Relaxed surfaces of GdNiH3SO7 (Pnma)

Miller indices refer to the conventional cell with roughly a = 7.1 Å, b = 7.2 Å, c = 10.4 Å. A slab's termination, or an adsorbate's site, needn't be the most stable one. Unless it was free, the lattice is the bulk crystal's, which may come from another functional.

A (110) slab with O2H added as an adsorbate (Gd8H25Ni8O58S8, net moment 1 μB), relaxed in r2SCAN+U with the first 29 atoms held:
107
Lattice="10.1138 0 0 0 10.3658 0 0 0 25.8593" pbc="T T F"
O 9.212 8.976 6.512
O 8.565 0.905 7.068
O 10.086 3.344 7.133
O 6.927 9.505 7.108
O 1.838 0.78 7.155
H 0.628 2.636 7.163
O 8.289 5.15 7.194
S 8.366 9.826 7.322
H 5.085 2.366 7.377
H 5.287 8.06 7.392
O 4.453 8.534 7.528
H 7.765 5.861 7.586
H 9.92 7.736 7.633
O 5.804 1.947 7.861
Gd 7.993 3.014 7.869
Ni 0.047 5.165 7.867
Ni 5.276 10.323 7.9
H 2.44 4.342 8.012
Gd 2.678 7.405 8.173
O 0.335 7.179 8.25
O 2.058 5.149 8.369
S 2.122 0.578 8.551
O 3.59 0.8 8.824
O 8.712 9.564 8.776
O 1.833 9.489 8.944
O 6.632 6.682 8.967
O 6.196 4.326 9.427
O 1.37 1.458 9.456
O 4.421 5.964 9.502
O 9.378 4.4 9.607
S 5.88 5.739 9.764
O 5.903 10.251 9.793
O 7.662 1.997 9.93
H 2.54 2.691 10.119
Gd 5.276 2.069 10.298
H 7.325 7.944 10.334
H 5.384 9.61 10.311
Ni 2.708 5.177 10.39
O 2.117 7.165 10.365
Gd 0.029 8.34 10.376
Ni 7.797 0.014 10.463
H 0.141 0.74 10.528
O 3.268 3.227 10.492
H 8.101 2.492 10.642
H 2.762 7.625 10.929
S 9.683 4.659 11.036
O 7.843 8.395 11.023
O 9.723 0.133 11.079
O 6.171 5.965 11.196
O 1.01 4.449 11.287
O 9.326 6.074 11.343
O 4.223 8.899 11.516
O 8.921 3.712 11.862
O 3.794 0.896 11.98
O 2.021 9.611 12.097
O 6.946 0.72 12.242
H 0.284 2.411 12.303
O 5.292 3.208 12.317
O 3.402 5.328 12.26
S 3.459 9.853 12.335
H 5.02 7.67 12.648
H 2.854 5.931 12.801
O 9.858 8.41 12.825
O 0.924 1.973 12.888
Ni 5.318 5.202 12.896
Ni 0.312 10.354 12.948
H 5.799 2.764 13.017
Gd 2.992 3.165 12.963
H 7.723 4.424 13.024
Gd 7.849 7.248 13.056
H 0.472 7.877 13.207
O 5.449 7.204 13.387
O 7.206 5.061 13.546
S 7.265 0.544 13.677
O 1.602 6.652 13.83
O 3.781 9.65 13.771
O 8.725 0.859 13.893
O 7.058 9.482 14.066
O 1.188 4.337 14.416
O 6.461 1.448 14.485
O 4.431 4.359 14.547
O 9.503 5.97 14.483
S 0.865 5.789 14.764
O 2.668 2.023 15.027
Gd 0.301 2.234 15.049
O 0.914 10.338 14.959
H 0.489 9.562 15.334
Ni 7.822 5.117 15.426
Gd 5.071 8.175 15.399
O 7.258 7.092 15.49
Ni 2.859 0.009 15.584
H 3.127 2.57 15.704
O 8.661 3.356 15.796
H 5.373 0.671 15.863
H 7.85 2.861 15.977
S 4.748 4.633 16.011
H 7.942 7.533 16.004
O 1.139 6.052 16.151
O 4.537 6.082 16.227
H 2.362 7.793 16.241
O 3.034 8.48 16.158
O 6.178 4.315 16.252
O 4.84 10.347 16.29
O 3.884 3.795 16.81
H 4.234 0.417 17.491
O 2.379 0.658 17.482
O 3.479 0.711 18.206

A (110) slab with OH added as an adsorbate (Gd8H25Ni8O57S8, net moment 1 μB), relaxed in r2SCAN+U with the first 29 atoms held:
106
Lattice="10.1138 0 0 0 10.3658 0 0 0 25.8593" pbc="T T F"
O 9.212 8.976 6.512
O 8.565 0.905 7.068
O 10.086 3.344 7.133
O 6.927 9.505 7.108
O 1.838 0.78 7.155
H 0.628 2.636 7.163
O 8.289 5.15 7.194
S 8.366 9.826 7.322
H 5.085 2.366 7.377
H 5.287 8.06 7.392
O 4.453 8.534 7.528
H 7.765 5.861 7.586
H 9.92 7.736 7.633
O 5.804 1.947 7.861
Gd 7.993 3.014 7.869
Ni 0.047 5.165 7.867
Ni 5.276 10.323 7.9
H 2.44 4.342 8.012
Gd 2.678 7.405 8.173
O 0.335 7.179 8.25
O 2.058 5.149 8.369
S 2.122 0.578 8.551
O 3.59 0.8 8.824
O 8.712 9.564 8.776
O 1.833 9.489 8.944
O 6.632 6.682 8.967
O 6.196 4.326 9.427
O 1.37 1.458 9.456
O 4.421 5.964 9.502
O 9.363 4.418 9.618
S 5.881 5.738 9.766
O 5.904 10.26 9.786
O 7.672 2.007 9.921
H 2.544 2.685 10.137
Gd 5.287 2.079 10.303
H 7.322 7.95 10.334
H 5.388 9.614 10.299
Ni 7.797 0.02 10.445
Ni 2.704 5.172 10.39
O 2.112 7.156 10.362
Gd 0.027 8.338 10.376
H 0.141 0.736 10.506
O 3.269 3.225 10.511
H 8.107 2.497 10.64
H 2.763 7.615 10.92
S 9.674 4.67 11.048
O 7.838 8.404 11.022
O 9.716 0.139 11.063
O 6.177 5.958 11.201
O 1.002 4.447 11.288
O 9.332 6.089 11.358
O 4.2 8.897 11.461
O 8.907 3.735 11.88
O 3.793 0.891 11.968
O 1.994 9.625 12.012
O 6.939 0.768 12.195
H 0.344 2.401 12.235
O 5.294 3.225 12.336
O 3.404 5.329 12.258
S 3.431 9.846 12.276
H 5.008 7.673 12.623
O 0.957 1.964 12.849
H 2.853 5.934 12.794
O 9.852 8.423 12.83
Ni 5.318 5.222 12.92
Ni 0.315 10.355 12.921
H 5.807 2.775 13.028
Gd 3.006 3.176 12.978
Gd 7.838 7.265 13.067
H 7.715 4.446 13.183
H 0.462 7.881 13.209
O 5.435 7.225 13.373
S 7.263 0.575 13.626
O 7.185 5.101 13.667
O 3.715 9.604 13.713
O 8.732 0.856 13.839
O 1.586 6.658 13.802
O 7.024 9.526 14.01
O 6.494 1.513 14.435
O 1.177 4.341 14.382
O 9.506 5.987 14.525
O 4.387 4.393 14.565
S 0.874 5.794 14.756
O 0.921 -0.001 14.958
Gd 0.261 2.256 14.968
O 2.632 2.02 15.094
H 0.505 9.573 15.312
H 7.698 2.826 15.418
O 7.228 7.185 15.422
Gd 5.025 8.218 15.392
Ni 2.9 0.005 15.481
O 8.526 3.331 15.494
Ni 7.851 5.174 15.59
H 5.313 0.685 15.797
H 3.112 2.575 15.752
S 4.701 4.659 16.032
O 1.211 6.038 16.131
H 7.852 7.55 16.06
O 4.778 10.328 16.146
H 2.294 7.842 16.191
O 2.964 8.537 16.187
O 6.122 4.302 16.276
O 4.523 6.107 16.258
O 3.817 3.833 16.823
O 8.285 5.661 17.303
H 7.7 5.175 17.904

A (110) slab with OH added as an adsorbate (Gd8H25Ni8O57S8, net moment 1 μB), relaxed in r2SCAN+U with the first 29 atoms held:
106
Lattice="10.1138 0 0 0 10.3658 0 0 0 25.8593" pbc="T T F"
O 9.212 8.976 6.512
O 8.565 0.905 7.068
O 10.086 3.344 7.133
O 6.927 9.505 7.108
O 1.838 0.78 7.155
H 0.628 2.636 7.163
O 8.289 5.15 7.194
S 8.366 9.826 7.322
H 5.085 2.366 7.377
H 5.287 8.06 7.392
O 4.453 8.534 7.528
H 7.765 5.861 7.586
H 9.92 7.736 7.633
O 5.804 1.947 7.861
Gd 7.993 3.014 7.869
Ni 0.047 5.165 7.867
Ni 5.276 10.323 7.9
H 2.44 4.342 8.012
Gd 2.678 7.405 8.173
O 0.335 7.179 8.25
O 2.058 5.149 8.369
S 2.122 0.578 8.551
O 3.59 0.8 8.824
O 8.712 9.564 8.776
O 1.833 9.489 8.944
O 6.632 6.682 8.967
O 6.196 4.326 9.427
O 1.37 1.458 9.456
O 4.421 5.964 9.502
O 9.367 4.409 9.611
S 5.881 5.739 9.767
O 5.903 10.259 9.788
O 7.665 2.004 9.927
H 2.541 2.684 10.129
Gd 5.28 2.078 10.3
H 7.325 7.943 10.346
H 5.383 9.614 10.3
Ni 2.703 5.173 10.384
O 2.112 7.159 10.359
Gd 0.032 8.347 10.375
Ni 7.795 0.016 10.452
H 0.135 0.745 10.512
O 3.265 3.225 10.502
H 8.102 2.498 10.641
H 2.761 7.615 10.923
S 9.673 4.674 11.04
O 7.843 8.402 11.03
O 9.714 0.145 11.069
O 6.176 5.957 11.202
O 0.999 4.451 11.286
O 9.327 6.094 11.338
O 4.204 8.896 11.463
O 8.902 3.742 11.874
O 3.796 0.894 11.962
O 1.999 9.631 12.021
O 6.94 0.729 12.217
O 3.412 5.328 12.242
H 0.317 2.417 12.258
O 5.292 3.219 12.338
S 3.438 9.848 12.279
H 5.028 7.673 12.645
H 2.854 5.932 12.775
O 9.861 8.434 12.821
Ni 0.318 0.002 12.931
O 0.935 1.981 12.867
Ni 5.311 5.217 12.918
H 5.798 2.76 13.029
Gd 2.995 3.178 12.972
Gd 7.864 7.275 13.076
H 7.742 4.421 13.165
H 0.479 7.89 13.186
O 5.457 7.217 13.389
S 7.27 0.551 13.648
O 7.198 5.074 13.641
O 1.603 6.659 13.717
O 3.732 9.613 13.714
O 8.733 0.852 13.859
O 7.048 9.498 14.043
O 1.186 4.358 14.375
O 9.518 6.004 14.429
O 6.488 1.481 14.452
O 4.358 4.407 14.551
S 0.877 5.827 14.693
O 0.917 0.025 14.968
Gd 0.252 2.292 14.988
O 2.627 2.024 15.084
H 7.657 2.842 15.329
H 0.489 9.609 15.33
O 8.472 3.367 15.404
Gd 5.027 8.201 15.415
Ni 2.898 0.006 15.477
Ni 7.785 5.164 15.469
O 7.233 7.054 15.461
H 3.103 2.579 15.744
H 5.314 0.669 15.828
S 4.675 4.658 16.023
O 1.207 6.123 16.058
O 6.096 4.3 16.247
H 7.811 7.27 16.209
H 2.286 7.832 16.155
O 2.961 8.525 16.151
O 4.771 10.311 16.161
O 4.487 6.102 16.265
O 3.796 3.822 16.809
O 8.441 5.467 17.123
H 7.814 5.042 17.724

A (110) slab with O added as an adsorbate (Gd8H24Ni8O57S8, net moment 4 μB), relaxed in r2SCAN+U with the first 29 atoms held:
105
Lattice="10.1138 0 0 0 10.3658 0 0 0 25.8593" pbc="T T F"
O 9.212 8.976 6.512
O 8.565 0.905 7.068
O 10.086 3.344 7.133
O 6.927 9.505 7.108
O 1.838 0.78 7.155
H 0.628 2.636 7.163
O 8.289 5.15 7.194
S 8.366 9.826 7.322
H 5.085 2.366 7.377
H 5.287 8.06 7.392
O 4.453 8.534 7.528
H 7.765 5.861 7.586
H 9.92 7.736 7.633
O 5.804 1.947 7.861
Gd 7.993 3.014 7.869
Ni 0.047 5.165 7.867
Ni 5.276 10.323 7.9
H 2.44 4.342 8.012
Gd 2.678 7.405 8.173
O 0.335 7.179 8.25
O 2.058 5.149 8.369
S 2.122 0.578 8.551
O 3.59 0.8 8.824
O 8.712 9.564 8.776
O 1.833 9.489 8.944
O 6.632 6.682 8.967
O 6.196 4.326 9.427
O 1.37 1.458 9.456
O 4.421 5.964 9.502
O 9.357 4.421 9.614
S 5.882 5.737 9.765
O 5.913 10.277 9.821
O 7.665 2.013 9.935
H 2.54 2.673 10.153
Gd 5.28 2.075 10.295
H 7.334 7.959 10.328
H 5.385 9.623 10.314
Ni 2.699 5.165 10.39
O 2.108 7.15 10.355
Gd 0.046 8.353 10.389
Ni 7.805 0.029 10.461
H 0.144 0.751 10.53
O 3.264 3.218 10.523
H 8.101 2.512 10.646
H 2.774 7.619 10.89
S 9.667 4.681 11.043
O 7.846 8.412 11.021
O 9.721 0.154 11.089
O 6.18 5.952 11.202
O 0.991 4.445 11.29
O 9.333 6.104 11.342
O 4.162 8.876 11.347
O 3.798 0.868 11.933
O 8.89 3.758 11.88
O 1.992 9.618 12.02
O 6.982 0.754 12.244
S 3.446 9.812 12.233
H 0.324 2.415 12.276
O 5.297 3.21 12.331
O 3.391 5.304 12.257
H 5.025 7.658 12.598
H 2.843 5.915 12.79
O 9.846 8.449 12.845
O 0.93 1.986 12.902
Ni 5.301 5.21 12.906
Ni 0.329 0.003 12.954
H 5.816 2.762 13.02
Gd 3.011 3.149 12.991
Gd 7.842 7.278 13.049
H 7.718 4.423 13.19
H 0.46 7.898 13.204
O 5.443 7.218 13.357
O 3.789 9.541 13.635
S 7.27 0.565 13.68
O 7.17 5.081 13.656
O 1.593 6.66 13.762
O 8.738 0.843 13.925
O 7.024 9.511 14.064
O 1.184 4.358 14.418
O 9.492 5.983 14.394
O 6.481 1.498 14.472
O 4.367 4.378 14.538
S 0.848 5.823 14.716
O 0.923 0.04 15.03
Gd 0.235 2.308 15.022
O 2.616 2.014 15.151
Gd 4.968 8.273 15.347
O 8.477 3.428 15.421
O 7.205 7.092 15.427
H 0.476 9.635 15.393
H 7.645 2.925 15.466
Ni 7.795 5.228 15.471
Ni 2.792 0.085 15.628
H 5.156 0.764 15.768
H 3.088 2.582 15.805
S 4.667 4.707 16.003
O 4.644 0.033 16.135
O 1.108 6.134 16.093
O 4.444 6.16 16.16
H 7.77 7.342 16.174
H 2.201 7.974 16.154
O 2.915 8.625 16.157
O 6.089 4.387 16.256
O 3.792 3.891 16.812
O 8.447 5.545 17.061

A (110) slab with O added as an adsorbate (Gd8H24Ni8O57S8, net moment 2 μB), relaxed in r2SCAN+U with the first 29 atoms held:
105
Lattice="10.1138 0 0 0 10.3658 0 0 0 25.8593" pbc="T T F"
O 9.212 8.976 6.512
O 8.565 0.905 7.068
O 10.086 3.344 7.133
O 6.927 9.505 7.108
O 1.838 0.78 7.155
H 0.628 2.636 7.163
O 8.289 5.15 7.194
S 8.366 9.826 7.322
H 5.085 2.366 7.377
H 5.287 8.06 7.392
O 4.453 8.534 7.528
H 7.765 5.861 7.586
H 9.92 7.736 7.633
O 5.804 1.947 7.861
Gd 7.993 3.014 7.869
Ni 0.047 5.165 7.867
Ni 5.276 10.323 7.9
H 2.44 4.342 8.012
Gd 2.678 7.405 8.173
O 0.335 7.179 8.25
O 2.058 5.149 8.369
S 2.122 0.578 8.551
O 3.59 0.8 8.824
O 8.712 9.564 8.776
O 1.833 9.489 8.944
O 6.632 6.682 8.967
O 6.196 4.326 9.427
O 1.37 1.458 9.456
O 4.421 5.964 9.502
O 9.368 4.411 9.612
S 5.881 5.738 9.766
O 5.902 10.258 9.787
O 7.668 2.006 9.922
H 2.542 2.683 10.137
Gd 5.284 2.077 10.302
H 7.321 7.949 10.328
H 5.385 9.611 10.299
Ni 7.795 0.018 10.447
Ni 2.701 5.173 10.39
O 2.111 7.156 10.36
Gd 0.029 8.341 10.374
H 0.134 0.738 10.508
O 3.266 3.225 10.511
H 8.1 2.497 10.642
H 2.764 7.617 10.916
S 9.67 4.674 11.042
O 7.834 8.403 11.019
O 9.713 0.137 11.064
O 6.177 5.959 11.202
O 0.998 4.455 11.291
O 9.324 6.093 11.341
O 4.196 8.892 11.461
O 8.9 3.742 11.875
O 3.79 0.888 11.964
O 1.991 9.623 12.015
O 6.944 0.758 12.201
H 0.34 2.409 12.252
O 5.297 3.22 12.336
O 3.409 5.329 12.255
S 3.429 9.843 12.276
H 5.01 7.673 12.63
H 2.861 5.935 12.793
O 9.843 8.425 12.829
O 0.956 1.967 12.858
Ni 5.32 5.218 12.918
Ni 0.313 10.358 12.924
H 5.812 2.771 13.027
Gd 3.006 3.173 12.977
Gd 7.83 7.263 13.054
H 7.716 4.444 13.183
H 0.454 7.883 13.206
O 5.438 7.222 13.378
S 7.267 0.571 13.632
O 7.186 5.095 13.674
O 3.716 9.605 13.713
O 8.735 0.848 13.847
O 1.591 6.657 13.793
O 7.023 9.521 14.018
O 6.497 1.511 14.437
O 1.186 4.34 14.387
O 9.499 5.97 14.465
O 4.382 4.4 14.553
S 0.865 5.792 14.734
O 0.927 0 14.959
Gd 0.264 2.253 14.988
O 2.645 2.024 15.093
H 0.517 9.57 15.313
Gd 5.032 8.232 15.395
Ni 2.904 0.013 15.48
H 7.715 2.815 15.467
O 8.546 3.311 15.54
O 7.241 7.194 15.453
Ni 7.854 5.197 15.594
H 3.13 2.575 15.75
H 5.314 0.7 15.807
S 4.707 4.68 16.017
H 7.886 7.651 16.003
O 1.159 6.056 16.116
O 4.779 10.34 16.149
O 6.136 4.346 16.244
O 4.502 6.124 16.236
H 2.297 7.852 16.195
O 2.969 8.543 16.185
O 3.848 3.839 16.818
O 8.515 5.561 17.183

A (110) slab with O2H added as an adsorbate (Gd8H25Ni8O58S8, net moment 1 μB), relaxed in r2SCAN+U with the first 29 atoms held:
107
Lattice="10.1138 0 0 0 10.3658 0 0 0 25.8593" pbc="T T F"
O 9.212 8.976 6.512
O 8.565 0.905 7.068
O 10.086 3.344 7.133
O 6.927 9.505 7.108
O 1.838 0.78 7.155
H 0.628 2.636 7.163
O 8.289 5.15 7.194
S 8.366 9.826 7.322
H 5.085 2.366 7.377
H 5.287 8.06 7.392
O 4.453 8.534 7.528
H 7.765 5.861 7.586
H 9.92 7.736 7.633
O 5.804 1.947 7.861
Gd 7.993 3.014 7.869
Ni 0.047 5.165 7.867
Ni 5.276 10.323 7.9
H 2.44 4.342 8.012
Gd 2.678 7.405 8.173
O 0.335 7.179 8.25
O 2.058 5.149 8.369
S 2.122 0.578 8.551
O 3.59 0.8 8.824
O 8.712 9.564 8.776
O 1.833 9.489 8.944
O 6.632 6.682 8.967
O 6.196 4.326 9.427
O 1.37 1.458 9.456
O 4.421 5.964 9.502
O 9.371 4.426 9.621
S 5.882 5.739 9.767
O 5.905 10.258 9.785
O 7.673 2.005 9.924
H 2.546 2.682 10.136
Gd 5.287 2.079 10.301
H 5.387 9.616 10.3
Ni 7.798 0.014 10.448
Ni 2.709 5.172 10.387
O 2.111 7.158 10.362
H 7.318 7.941 10.361
Gd 0.023 8.341 10.378
H 0.139 0.741 10.502
O 3.271 3.224 10.507
H 8.111 2.496 10.64
H 2.76 7.619 10.922
O 7.84 8.401 11.041
O 9.719 0.143 11.063
S 9.68 4.676 11.052
O 6.176 5.961 11.2
O 1.008 4.458 11.296
O 9.332 6.091 11.37
O 4.205 8.9 11.469
O 8.917 3.732 11.878
O 3.797 0.898 11.966
O 2.001 9.633 12.026
O 6.934 0.735 12.198
H 0.335 2.425 12.249
O 3.426 5.323 12.246
O 5.304 3.221 12.335
S 3.44 9.853 12.284
H 5.031 7.683 12.646
H 2.881 5.94 12.773
O 9.854 8.443 12.831
Ni 0.322 0.01 12.924
O 0.949 1.993 12.864
Ni 5.331 5.222 12.919
H 5.817 2.769 13.026
Gd 3.019 3.173 12.98
Gd 7.851 7.268 13.103
H 7.727 4.438 13.155
H 0.478 7.909 13.188
O 5.456 7.228 13.393
S 7.266 0.567 13.629
O 7.203 5.096 13.641
O 1.625 6.683 13.728
O 3.732 9.62 13.72
O 8.732 0.858 13.834
O 7.036 9.521 14.038
O 6.489 1.509 14.424
O 1.219 4.39 14.435
O 9.556 6.03 14.529
O 4.385 4.397 14.561
S 0.917 5.853 14.708
O 0.927 0.028 14.961
Gd 0.239 2.279 14.989
O 2.632 2.044 15.095
H 0.509 9.604 15.318
H 7.676 2.74 15.395
Gd 5.067 8.254 15.411
Ni 2.916 0.039 15.484
O 8.486 3.259 15.524
O 7.23 7.148 15.507
Ni 7.739 5.116 15.58
H 5.33 0.728 15.811
H 3.101 2.605 15.754
S 4.656 4.696 16.033
O 1.316 6.194 16.069
H 7.901 7.539 16.076
O 4.794 0.003 16.154
O 4.481 6.149 16.219
H 2.338 7.88 16.156
O 2.997 8.584 16.203
O 6.061 4.327 16.321
O 3.732 3.905 16.816
O 8.846 5.627 17.191
H 0.531 5.395 17.396
O 9.849 4.797 17.485

A (110) slab with O2H added as an adsorbate (Gd8H25Ni8O58S8, net moment 1 μB), relaxed in r2SCAN+U with the first 29 atoms held:
107
Lattice="10.1138 0 0 0 10.3658 0 0 0 25.8593" pbc="T T F"
O 9.212 8.976 6.512
O 8.565 0.905 7.068
O 10.086 3.344 7.133
O 6.927 9.505 7.108
O 1.838 0.78 7.155
H 0.628 2.636 7.163
O 8.289 5.15 7.194
S 8.366 9.826 7.322
H 5.085 2.366 7.377
H 5.287 8.06 7.392
O 4.453 8.534 7.528
H 7.765 5.861 7.586
H 9.92 7.736 7.633
O 5.804 1.947 7.861
Gd 7.993 3.014 7.869
Ni 0.047 5.165 7.867
Ni 5.276 10.323 7.9
H 2.44 4.342 8.012
Gd 2.678 7.405 8.173
O 0.335 7.179 8.25
O 2.058 5.149 8.369
S 2.122 0.578 8.551
O 3.59 0.8 8.824
O 8.712 9.564 8.776
O 1.833 9.489 8.944
O 6.632 6.682 8.967
O 6.196 4.326 9.427
O 1.37 1.458 9.456
O 4.421 5.964 9.502
O 9.375 4.413 9.616
S 5.881 5.739 9.766
O 5.905 10.258 9.787
O 7.672 2.005 9.922
H 2.545 2.69 10.135
Gd 5.288 2.078 10.306
H 5.389 9.612 10.3
Ni 7.798 0.016 10.448
Ni 2.71 5.177 10.393
O 2.113 7.158 10.363
H 7.321 7.943 10.353
Gd 0.025 8.336 10.379
H 0.142 0.734 10.509
O 3.27 3.228 10.511
H 8.111 2.493 10.639
H 2.762 7.622 10.92
S 9.682 4.667 11.046
O 7.841 8.401 11.036
O 9.719 0.135 11.066
O 6.173 5.962 11.199
O 1.011 4.452 11.291
O 9.332 6.083 11.357
O 4.208 8.896 11.465
O 8.921 3.723 11.874
O 3.795 0.892 11.964
O 2.002 9.622 12.019
O 6.938 0.758 12.199
H 0.335 2.401 12.243
O 5.284 3.225 12.339
O 3.407 5.336 12.27
S 3.439 9.846 12.279
H 5.026 7.677 12.639
H 2.859 5.946 12.804
O 9.864 8.42 12.83
O 0.956 1.969 12.852
Ni 5.326 5.224 12.914
Ni 0.323 10.357 12.925
H 5.8 2.779 13.031
Gd 2.997 3.181 12.973
H 7.717 4.436 13.111
Gd 7.851 7.26 13.086
H 0.476 7.886 13.214
O 5.452 7.226 13.387
S 7.269 0.581 13.63
O 7.198 5.087 13.611
O 3.728 9.612 13.716
O 8.737 0.863 13.835
O 1.617 6.673 13.853
O 7.031 9.535 14.031
O 6.502 1.527 14.432
O 1.192 4.349 14.402
O 9.516 5.996 14.516
O 4.428 4.38 14.588
S 0.877 5.802 14.78
O 0.933 0.005 14.96
Gd 0.261 2.263 14.985
O 2.647 2.026 15.085
H 0.523 9.578 15.321
Gd 5.059 8.251 15.398
Ni 2.914 0.02 15.483
H 7.736 2.78 15.468
Ni 7.832 5.171 15.526
O 7.233 7.178 15.481
O 8.554 3.284 15.6
H 3.119 2.576 15.747
H 5.328 0.712 15.775
S 4.666 4.693 16.048
H 7.891 7.595 16.048
O 4.796 10.362 16.142
O 1.175 6.034 16.166
O 4.479 6.139 16.247
H 2.331 7.863 16.198
O 2.997 8.562 16.202
O 6.106 4.361 16.341
O 3.793 3.87 16.848
O 8.396 5.448 17.528
H 6.751 4.649 17.762
O 7.499 4.973 18.37

A (110) slab with O2H added as an adsorbate (Gd8H25Ni8O58S8, net moment 1 μB), relaxed in r2SCAN+U with the first 29 atoms held:
107
Lattice="10.1138 0 0 0 10.3658 0 0 0 25.8593" pbc="T T F"
O 9.212 8.976 6.512
O 8.565 0.905 7.068
O 10.086 3.344 7.133
O 6.927 9.505 7.108
O 1.838 0.78 7.155
H 0.628 2.636 7.163
O 8.289 5.15 7.194
S 8.366 9.826 7.322
H 5.085 2.366 7.377
H 5.287 8.06 7.392
O 4.453 8.534 7.528
H 7.765 5.861 7.586
H 9.92 7.736 7.633
O 5.804 1.947 7.861
Gd 7.993 3.014 7.869
Ni 0.047 5.165 7.867
Ni 5.276 10.323 7.9
H 2.44 4.342 8.012
Gd 2.678 7.405 8.173
O 0.335 7.179 8.25
O 2.058 5.149 8.369
S 2.122 0.578 8.551
O 3.59 0.8 8.824
O 8.712 9.564 8.776
O 1.833 9.489 8.944
O 6.632 6.682 8.967
O 6.196 4.326 9.427
O 1.37 1.458 9.456
O 4.421 5.964 9.502
O 9.361 4.428 9.616
S 5.881 5.739 9.767
O 5.904 10.256 9.786
O 7.675 2.005 9.919
H 2.548 2.684 10.144
Gd 5.291 2.076 10.304
H 7.324 7.945 10.34
H 5.388 9.612 10.3
Ni 7.798 0.017 10.446
Ni 2.707 5.172 10.393
O 2.112 7.157 10.364
Gd 0.026 8.337 10.376
H 0.141 0.735 10.505
O 3.274 3.224 10.516
H 8.109 2.495 10.638
H 2.766 7.621 10.915
S 9.676 4.672 11.047
O 7.84 8.402 11.027
O 9.717 0.136 11.062
O 6.174 5.962 11.201
O 1.005 4.451 11.283
O 9.334 6.088 11.369
O 4.202 8.893 11.468
O 8.915 3.728 11.874
O 3.797 0.888 11.976
O 1.995 9.625 12.011
O 6.94 0.763 12.191
H 0.36 2.407 12.227
O 5.306 3.219 12.331
O 3.407 5.325 12.263
S 3.432 9.842 12.282
H 5.01 7.674 12.637
O 0.964 1.97 12.848
H 2.881 5.94 12.806
O 9.856 8.424 12.836
Ni 5.329 5.214 12.922
Ni 0.317 10.363 12.918
H 5.823 2.778 13.026
Gd 3.026 3.162 12.986
Gd 7.825 7.269 13.075
H 7.726 4.445 13.155
H 0.468 7.901 13.225
O 5.436 7.223 13.385
S 7.26 0.583 13.625
O 7.203 5.103 13.641
O 3.708 9.598 13.72
O 8.731 0.868 13.834
O 1.645 6.687 13.925
O 7.03 9.532 14.014
O 6.487 1.518 14.426
O 1.163 4.353 14.369
O 9.519 6.028 14.54
O 4.398 4.373 14.556
S 0.865 5.782 14.768
Gd 0.243 2.243 14.975
O 0.924 10.362 14.953
O 2.619 2.034 15.106
H 0.513 9.568 15.306
Gd 5.035 8.228 15.405
Ni 2.906 0.025 15.488
O 7.226 7.209 15.47
Ni 7.818 5.214 15.588
O 8.616 3.346 15.689
H 5.322 0.701 15.791
H 3.099 2.591 15.763
H 7.777 2.867 15.763
S 4.695 4.67 16.027
H 7.854 7.664 16.04
O 4.786 10.346 16.141
O 1.156 5.955 16.191
O 4.47 6.121 16.215
H 2.307 7.877 16.177
O 2.971 8.572 16.224
O 6.113 4.353 16.288
O 3.805 3.846 16.815
H 0.055 5.822 17.274
O 8.302 5.589 17.552
O 9.501 5.839 18.045

A (110) slab with O2H added as an adsorbate (Gd8H25Ni8O58S8, net moment 1 μB), relaxed in r2SCAN+U with the first 29 atoms held:
107
Lattice="10.1138 0 0 0 10.3658 0 0 0 25.8593" pbc="T T F"
O 9.212 8.976 6.512
O 8.565 0.905 7.068
O 10.086 3.344 7.133
O 6.927 9.505 7.108
O 1.838 0.78 7.155
H 0.628 2.636 7.163
O 8.289 5.15 7.194
S 8.366 9.826 7.322
H 5.085 2.366 7.377
H 5.287 8.06 7.392
O 4.453 8.534 7.528
H 7.765 5.861 7.586
H 9.92 7.736 7.633
O 5.804 1.947 7.861
Gd 7.993 3.014 7.869
Ni 0.047 5.165 7.867
Ni 5.276 10.323 7.9
H 2.44 4.342 8.012
Gd 2.678 7.405 8.173
O 0.335 7.179 8.25
O 2.058 5.149 8.369
S 2.122 0.578 8.551
O 3.59 0.8 8.824
O 8.712 9.564 8.776
O 1.833 9.489 8.944
O 6.632 6.682 8.967
O 6.196 4.326 9.427
O 1.37 1.458 9.456
O 4.421 5.964 9.502
O 9.367 4.422 9.617
S 5.881 5.739 9.767
O 5.904 10.256 9.786
O 7.674 2.006 9.92
H 2.547 2.684 10.144
Gd 5.29 2.076 10.303
H 7.324 7.946 10.342
H 5.388 9.612 10.3
Ni 7.798 0.018 10.447
Ni 2.707 5.172 10.393
O 2.112 7.157 10.364
Gd 0.026 8.338 10.375
H 0.141 0.736 10.505
O 3.272 3.224 10.516
H 8.109 2.495 10.639
H 2.766 7.621 10.915
S 9.677 4.673 11.047
O 7.84 8.403 11.028
O 9.718 0.138 11.062
O 6.174 5.962 11.201
O 1.006 4.456 11.29
O 9.331 6.089 11.363
O 4.202 8.893 11.468
O 8.915 3.73 11.875
O 3.798 0.888 11.977
O 1.996 9.626 12.013
O 6.942 0.763 12.193
H 0.358 2.408 12.23
O 5.306 3.218 12.331
O 3.408 5.324 12.262
S 3.432 9.842 12.283
H 5.01 7.674 12.639
O 0.964 1.973 12.85
H 2.88 5.939 12.804
O 9.856 8.426 12.834
Ni 5.328 5.214 12.92
Ni 0.318 10.363 12.919
H 5.823 2.777 13.026
Gd 3.028 3.163 12.986
H 7.725 4.443 13.145
Gd 7.827 7.269 13.078
H 0.47 7.903 13.22
O 5.438 7.223 13.386
S 7.261 0.582 13.627
O 7.202 5.097 13.635
O 3.71 9.597 13.721
O 8.732 0.869 13.836
O 1.644 6.685 13.903
O 7.033 9.531 14.015
O 6.489 1.517 14.429
O 1.176 4.355 14.392
O 9.52 6.015 14.509
O 4.401 4.372 14.556
S 0.864 5.791 14.758
Gd 0.246 2.242 14.975
O 0.926 10.362 14.954
O 2.622 2.031 15.104
H 0.514 9.568 15.306
Gd 5.041 8.225 15.409
Ni 2.909 0.022 15.489
O 7.225 7.19 15.468
Ni 7.815 5.199 15.567
H 7.775 2.862 15.745
O 8.609 3.35 15.677
H 5.324 0.7 15.793
H 3.101 2.587 15.762
S 4.698 4.669 16.027
H 7.862 7.599 16.063
O 4.787 10.344 16.142
O 1.145 6.004 16.177
O 4.473 6.118 16.217
H 2.306 7.877 16.19
O 2.975 8.568 16.223
O 6.117 4.35 16.287
O 3.809 3.844 16.815
H 0.152 5.527 17.286
O 8.405 5.596 17.512
O 9.589 5.271 18.001
